Relaxed point defects in Er2Pd2O7 (Fd-3m)

Each is one defect in a periodic cell, named by the atoms that it adds and removes. Nearby atoms may have rearranged, and its site needn't be the most stable one. Unless it was free, the lattice is the bulk crystal's, which may come from another functional.

Pd in place of one O atom (Er16O55Pd17, charge +3, atomic moments summing to 1 μB), loosely relaxed in r2SCAN:
88
Lattice="0 10.0699 0 -10.0699 0 0 0 0 10.0699" pbc="T T T"
Pd -7.548 7.579 0.008
O -1.228 3.782 0.882
O -6.233 8.901 0.865
O -1.549 1.268 1.249
O -3.724 3.498 1.235
O -8.807 4.144 1.24
O -0.895 6.295 1.231
O -3.778 9.213 1.244
O -8.733 1.253 1.266
O -6.634 6.308 1.267
O -3.762 6.307 1.254
O -8.854 8.436 1.264
O -6.293 3.736 1.569
O -1.252 8.796 1.621
Pd -5.363 0.226 2.285
Pd -2.449 0.008 2.505
Er -10.055 2.556 2.495
Pd -4.951 2.681 2.532
Pd -7.547 5.018 2.503
Er -2.455 5.057 2.486
Pd -0.032 7.501 2.527
Er -5.037 7.386 2.591
Er -7.988 9.904 2.692
O -3.783 1.267 3.367
O -8.807 6.262 3.409
O -6.239 1.648 3.681
O -1.256 0.892 3.79
O -8.458 3.76 3.754
O -1.249 3.768 3.764
O -4.061 3.871 3.792
O -6.307 5.918 3.796
O -1.266 6.613 3.779
O -6.327 8.825 3.76
O -3.413 8.822 3.759
O -9.27 8.676 3.913
O -3.771 6.305 4.149
O -8.861 1.259 4.157
Pd -7.55 2.51 5.009
Er -10.063 5.034 5.031
Pd -2.506 7.557 5.03
Er -2.474 2.546 5.079
Pd -5.028 5.04 5.053
Er -7.551 7.505 5.08
Pd -0.034 10.06 5.086
Er -5.037 9.996 5.198
O -6.282 3.76 5.917
O -1.266 8.805 5.972
O -6.634 1.251 6.279
O -3.762 1.262 6.278
O -0.897 1.286 6.293
O -8.78 3.421 6.277
O -3.764 4.139 6.298
O -8.809 6.289 6.299
O -5.937 6.274 6.312
O -1.6 6.3 6.287
O -3.771 8.441 6.281
O -8.809 9.182 6.326
O -1.243 3.787 6.633
O -6.308 8.789 6.665
Er -2.454 0.03 7.529
Pd -10.055 2.535 7.532
Er -5.022 2.545 7.532
Er -7.535 5.047 7.541
Pd -2.499 5.041 7.544
Pd -5.028 7.534 7.546
Pd -7.546 0.014 7.568
Er -10.063 7.556 7.553
O -8.805 1.279 8.445
O -3.763 6.289 8.449
O -4.06 8.793 8.714
O -6.292 0.944 8.849
O -1.227 1.631 8.803
O -9.16 3.809 8.778
O -6.289 3.785 8.801
O -3.403 3.781 8.802
O -1.241 5.95 8.797
O -6.283 6.668 8.825
O -8.458 8.831 8.825
O -1.249 8.822 8.818
O -3.724 1.281 9.086
O -8.781 6.313 9.171
Pd -4.949 10.053 9.905
Er -10.053 0.021 10.031
Er -7.676 2.608 9.979
Er -5.021 5.054 10.04
Er -2.473 7.506 10.039
Pd -2.483 2.531 10.053
Pd -10.055 5.054 10.052

Pd in place of one O atom (Er16O55Pd17, charge +1, atomic moments summing to 0.9 μB), loosely relaxed in r2SCAN:
88
Lattice="0 10.0699 0 -10.0699 0 0 0 0 10.0699" pbc="T T T"
O -6.19 8.809 0.846
O -1.229 3.785 0.896
O -3.722 3.481 1.24
O -0.901 6.293 1.219
O -8.857 8.404 1.248
O -3.691 9.152 1.182
O -8.788 1.242 1.273
O -1.568 1.265 1.251
O -8.8 4.128 1.253
O -6.623 6.284 1.254
O -3.768 6.308 1.258
O -6.289 3.713 1.573
O -1.234 8.804 1.627
Pd -5.757 0.454 2.064
Pd -2.481 0.008 2.507
Er 0.001 2.559 2.496
Pd -7.528 5.012 2.505
Er -2.486 5.056 2.507
Er -5.029 7.523 2.522
Pd -0.039 7.479 2.525
Pd -4.928 2.649 2.557
Er -8.108 9.862 2.722
O -3.689 1.333 3.436
O -8.801 6.249 3.412
O -3.439 8.835 3.75
O -6.399 8.853 3.733
O -1.233 0.885 3.779
O -6.187 1.671 3.777
O -8.44 3.759 3.765
O -1.23 3.778 3.768
O -4 3.911 3.828
O -6.274 5.94 3.77
O -1.274 6.6 3.777
O -9.315 8.611 3.974
O -3.794 6.357 4.136
O -8.857 1.269 4.182
Pd -7.53 2.52 5.034
Er -2.498 2.549 5.046
Er -10.053 5.029 5.036
Pd -2.514 7.568 5.019
Pd -5.006 5.066 5.052
Er -7.514 7.498 5.087
Er -5.029 10.065 5.065
Pd -0.038 10.061 5.106
O -6.259 3.768 5.926
O -1.273 8.808 5.985
O -3.793 8.455 6.23
O -6.624 1.264 6.304
O -3.768 1.26 6.28
O -0.901 1.296 6.292
O -8.779 3.433 6.293
O -3.77 4.145 6.32
O -8.806 6.284 6.304
O -5.971 6.277 6.31
O -1.608 6.306 6.282
O -8.801 9.176 6.337
O -1.227 3.792 6.642
O -6.275 8.815 6.643
Er -2.487 0.009 7.531
Pd -10.046 2.528 7.543
Pd -2.494 5.037 7.549
Pd -5.006 7.535 7.52
Pd -7.529 0.011 7.574
Er -5.018 2.523 7.554
Er -7.528 5.037 7.55
Er -10.054 7.55 7.557
O -3.768 6.269 8.443
O -8.799 1.264 8.46
O -4.001 8.76 8.677
O -1.231 1.616 8.799
O -9.143 3.773 8.812
O -6.288 3.775 8.811
O -3.4 3.779 8.805
O -1.225 5.941 8.792
O -6.259 6.658 8.817
O -8.44 8.818 8.825
O -1.23 8.817 8.807
O -6.29 0.94 8.872
O -3.725 1.277 9.108
O -8.78 6.294 9.157
Pd -4.931 10.03 9.939
Er 0 0.02 10.025
Er -7.617 2.558 10.028
Er -2.498 7.54 10.037
Pd -2.483 2.529 10.056
Pd -10.046 5.042 10.058
Er -5.016 5.034 10.063
Pd -7.53 7.552 10.067

Pd in place of one O atom (Er16O55Pd17, charge +5, atomic moments summing to 0.9 μB), loosely relaxed in r2SCAN:
88
Lattice="0 10.0699 0 -10.0699 0 0 0 0 10.0699" pbc="T T T"
O -1.259 3.832 0.875
O -6.265 8.819 0.882
O -5.985 1.301 1.201
O -8.746 4.124 1.192
O -6.627 6.312 1.236
O -3.761 6.307 1.246
O -0.894 6.291 1.232
O -3.77 9.172 1.225
O -3.754 3.432 1.253
O -8.823 8.523 1.272
O -1.375 1.249 1.413
O -6.272 3.801 1.581
O -1.245 8.831 1.712
Pd -10.058 0.115 2.499
Pd -5.043 2.538 2.489
Er -10.044 2.902 2.488
Er -2.575 5.05 2.526
Pd -7.515 5.056 2.493
Pd -0.001 7.446 2.521
Er -5.032 7.505 2.502
Er -7.255 10.052 2.49
Pd -2.654 10.043 2.575
O -3.85 1.254 3.428
O -8.782 6.291 3.415
O -6.311 1.63 3.738
O -8.431 3.831 3.773
O -4.136 3.769 3.763
O -1.267 3.802 3.784
O -6.275 5.941 3.759
O -1.261 6.594 3.777
O -9.259 8.833 3.757
O -6.283 8.805 3.773
O -3.509 8.778 3.779
O -8.964 1.248 3.873
O -1.447 0.781 3.963
O -3.774 6.287 4.154
Pd -7.551 2.535 4.996
Pd -5.041 5.019 5.022
Pd -2.517 7.548 5.039
Er -2.565 2.591 5.08
Er -0.008 5.05 5.093
Er -7.464 7.502 5.08
Er -5.036 10.064 5.088
Pd -0.055 10.043 5.167
O -6.311 3.748 5.907
O -1.258 8.781 6.031
O -6.642 1.264 6.257
O -3.765 1.259 6.285
O -8.804 3.432 6.272
O -3.798 4.13 6.315
O -8.797 6.307 6.281
O -5.931 6.277 6.295
O -1.629 6.29 6.295
O -3.771 8.447 6.296
O -8.776 9.171 6.283
O -0.908 1.254 6.361
O -1.25 3.769 6.649
O -6.287 8.808 6.645
Pd -7.523 0.013 7.535
Er -5.014 2.496 7.532
Er -7.549 5.06 7.533
Pd -10.045 2.538 7.556
Pd -2.504 5.021 7.558
Er -10.053 7.504 7.551
Pd -5.036 7.549 7.554
Er -2.568 10.067 7.557
O -8.756 1.3 8.492
O -3.775 6.279 8.451
O -6.267 0.916 8.781
O -1.223 1.63 8.826
O -3.391 3.749 8.825
O -9.14 3.801 8.786
O -6.264 3.789 8.78
O -1.242 5.942 8.793
O -6.295 6.65 8.809
O -8.437 8.819 8.78
O -4.13 8.811 8.804
O -1.254 8.805 8.803
O -8.788 6.312 9.148
O -3.741 1.265 9.164
Er -10.041 10.053 9.771
Pd -5.022 0.014 10.041
Er -7.443 2.623 9.955
Pd -10.048 5.056 10.032
Er -2.563 7.505 9.984
Pd -2.481 2.536 10.068
Er -5.015 5.061 10.065
Pd -7.538 7.573 10.055
